Relaxed point defects in AgSmSe2 (P-421m)

Each is one defect in a periodic cell, named by the atoms that it adds and removes. Nearby atoms may have rearranged, and its site needn't be the most stable one. Unless it was free, the lattice is the bulk crystal's, which may come from another functional.

One interstitial H atom (Ag12HSe24Sm12, charge +1), loosely relaxed in r2SCAN+rVV10:
49
Lattice="6.8362 6.8362 0 -6.8362 6.8362 0 0 0 13.007" pbc="T T T"
Sm -0.061 3.387 0.786
Sm 0.005 10.236 0.9
Se -2.021 5.436 1.219
Se 4.799 5.425 1.171
Se 2.027 8.197 1.207
Se -4.825 8.256 1.201
Se -1.338 2.05 3.102
Se 1.531 4.652 3.062
Se 1.406 11.694 3.065
Se -1.371 8.915 3.176
Sm -3.396 6.888 3.399
Sm 3.533 6.878 3.371
H 0.635 5.735 3.705
Ag 3.389 10.212 4.171
Ag -6.805 6.856 4.305
Ag -3.288 10.209 4.548
Ag -0.321 7.142 4.941
Sm 0.087 10.383 5.247
Sm -0.031 3.352 5.323
Se -2.106 5.358 5.523
Se 4.843 5.506 5.545
Se 2.041 8.206 5.47
Se -4.806 8.212 5.552
Se 1.388 4.813 7.423
Se -1.355 8.871 7.403
Se -1.39 2.015 7.474
Se 1.421 11.653 7.499
Sm -3.388 6.843 7.776
Sm 3.402 6.852 7.753
Ag -3.409 10.243 8.637
Ag -3.403 3.417 8.699
Ag -0.005 6.835 8.658
Ag 0.004 13.665 8.709
Sm 0.017 3.431 9.561
Sm -0.01 10.252 9.583
Se 4.786 5.43 9.849
Se -2.013 5.45 9.883
Se -4.789 8.237 9.867
Se 2.016 8.222 9.863
Se -1.411 1.997 11.727
Se 1.383 4.805 11.774
Se -1.379 8.85 11.794
Se 1.393 11.641 11.798
Sm -3.415 6.839 12.094
Sm 3.4 6.821 12.071
Ag -0.01 6.816 13.004
Ag -3.422 10.237 12.965
Ag 3.416 10.24 12.971
Ag 0.001 13.667 12.976

One interstitial H atom (Ag12HSe24Sm12, charge -1), loosely relaxed in r2SCAN+rVV10:
49
Lattice="6.8362 6.8362 0 -6.8362 6.8362 0 0 0 13.007" pbc="T T T"
Ag 0.041 6.815 0.031
Ag -3.443 10.205 0.04
Sm 0.078 3.352 0.855
Sm 0.079 10.322 0.912
Se -1.996 5.389 1.137
Se 4.868 5.5 1.079
Se 2.075 8.25 1.195
Se -4.755 8.134 1.287
Se 1.645 4.724 2.909
Se -1.334 2.076 3.109
Se -1.379 8.969 3.066
Se 1.452 11.706 3.121
Sm 3.548 6.801 3.355
Sm -3.088 6.677 3.622
H -1.011 5.754 3.944
Ag 0.216 6.987 4.08
Ag 3.382 10.123 4.202
Ag -3.351 10.28 4.314
Ag 0.07 0.078 4.38
Sm -0.092 3.807 5.088
Sm 0.045 10.299 5.226
Se 4.86 5.486 5.523
Se 2.036 8.189 5.47
Se -4.785 8.337 5.475
Se -2.517 5.031 5.974
Se -1.317 2.048 7.379
Se 1.396 4.875 7.405
Se -1.411 8.844 7.392
Se 1.178 11.733 7.559
Sm 3.474 6.889 7.718
Sm -3.586 6.932 7.755
Ag -3.422 3.503 8.535
Ag 3.386 3.408 8.607
Ag -0.026 6.85 8.632
Ag -0.087 0.116 8.734
Sm -0.038 3.494 9.51
Sm -0.077 10.226 9.584
Se 2.042 8.268 9.793
Se 4.729 5.423 9.863
Se -2.06 5.509 9.856
Se -4.837 8.311 9.955
Se -1.363 2.021 11.724
Se 1.419 11.639 11.723
Se 1.405 4.815 11.767
Se -1.357 8.866 11.858
Sm 3.394 6.878 12.034
Sm -3.404 6.849 12.12
Ag -3.378 3.407 12.926
Ag -6.747 6.861 12.973

One interstitial H atom (Ag12HSe24Sm12, atomic moments summing to 0.7 μB), loosely relaxed in r2SCAN+rVV10:
49
Lattice="6.8362 6.8362 0 -6.8362 6.8362 0 0 0 13.007" pbc="T T T"
Ag 0.026 6.825 0.015
Sm 0.057 3.389 0.845
Sm 0.058 10.292 0.878
Se 4.842 5.467 1.097
Se -2 5.411 1.167
Se 2.07 8.239 1.193
Se -4.759 8.195 1.271
Se 1.534 4.772 3.022
Se -1.33 2.063 3.091
Se -1.377 8.944 3.088
Se 1.416 11.692 3.089
Sm 3.556 6.815 3.349
Sm -3.235 6.757 3.534
Ag 0.193 6.933 4.013
H -1.121 5.828 4.149
Ag 3.376 10.136 4.188
Ag -6.772 6.893 4.348
Ag -3.363 10.284 4.355
Sm -0.021 3.592 5.171
Sm 0.052 10.294 5.226
Se 2.033 8.188 5.443
Se 4.861 5.479 5.522
Se -4.795 8.311 5.503
Se -2.398 5.102 5.843
Se -1.33 2.03 7.408
Se 1.382 4.87 7.418
Se -1.394 8.859 7.396
Se 1.281 11.722 7.499
Sm 3.448 6.875 7.713
Sm -3.517 6.941 7.796
Ag -3.4 3.501 8.485
Ag 3.397 3.421 8.613
Ag -0.047 0.07 8.734
Ag -0.016 6.865 8.66
Sm -0.029 3.485 9.533
Sm -0.037 10.25 9.568
Se 4.761 5.433 9.843
Se 2.058 8.283 9.795
Se -2.058 5.496 9.856
Se -4.824 8.299 9.938
Se -1.36 2.026 11.748
Se 1.416 11.652 11.744
Se 1.406 4.826 11.764
Se -1.354 8.861 11.81
Sm 3.404 6.875 12.029
Sm -3.402 6.854 12.121
Ag -3.381 3.418 12.938
Ag -6.762 6.86 12.989
Ag -3.427 10.219 13.003
